Relaxed crystal structures

Sn3GeO8 (P-421m), relaxed in r2SCAN:
{"group": "P-42_1m", "cell": {"a": 4.679, "c": 12.482}, "sites": [["Ge", "2c", 0, 0.5, 0.1856], ["Sn", "2c", 0, 0.5, 0.433], ["Sn", "2c", 0, 0.5, 0.6926], ["Sn", "2c", 0, 0.5, 0.9386], ["O", "4e", 0.2923, 0.7923, 0.1846], ["O", "4e", 0.3069, 0.8069, 0.4365], ["O", "4e", 0.3117, 0.8117, 0.6986], ["O", "4e", 0.3121, 0.8121, 0.9305]]}

Sn3GeO8 (P2), relaxed in r2SCAN:
{"group": "P2", "cell": {"a": 4.638, "b": 5.645, "c": 5.128, "beta": 91.23}, "sites": [["Ge", "1a", 0, 0.165, 0], ["Sn", "1b", 0, 0.8471, 0.5], ["Sn", "1c", 0.5, 0.6698, 0], ["Sn", "1d", 0.5, 0.3304, 0.5], ["O", "2e", 0.2517, 0.3852, 0.1607], ["O", "2e", 0.2224, 0.1175, 0.6928], ["O", "2e", 0.2763, 0.6129, 0.664], ["O", "2e", 0.2261, 0.9087, 0.1659]]}

Sn3GeO8 (C2/c), relaxed in r2SCAN:
{"group": "C2/c", "cell": {"a": 9.269, "b": 11.27, "c": 5.121, "beta": 91.07}, "sites": [["Ge", "4e", 0, 0.3247, 0.25], ["Sn", "4e", 0, 0.8358, 0.25], ["Sn", "8f", 0.2395, 0.5852, 0.2436], ["O", "8f", 0.1248, 0.4373, 0.4008], ["O", "8f", 0.109, 0.3035, 0.9413], ["O", "8f", 0.1391, 0.0501, 0.9269], ["O", "8f", 0.1149, 0.2002, 0.4164]]}

Sn3GeO8 (Immm), relaxed in r2SCAN:
{"group": "Immm", "cell": {"a": 6.614, "b": 6.634, "c": 6.244}, "sites": [["Ge", "2a", 0, 0, 0], ["Sn", "2c", 0.5, 0.5, 0], ["Sn", "4j", 0.5, 0, 0.2506], ["O", "4e", 0.2972, 0, 0], ["O", "4f", 0.1971, 0.5, 0], ["O", "8l", 0, 0.1876, 0.2329]]}
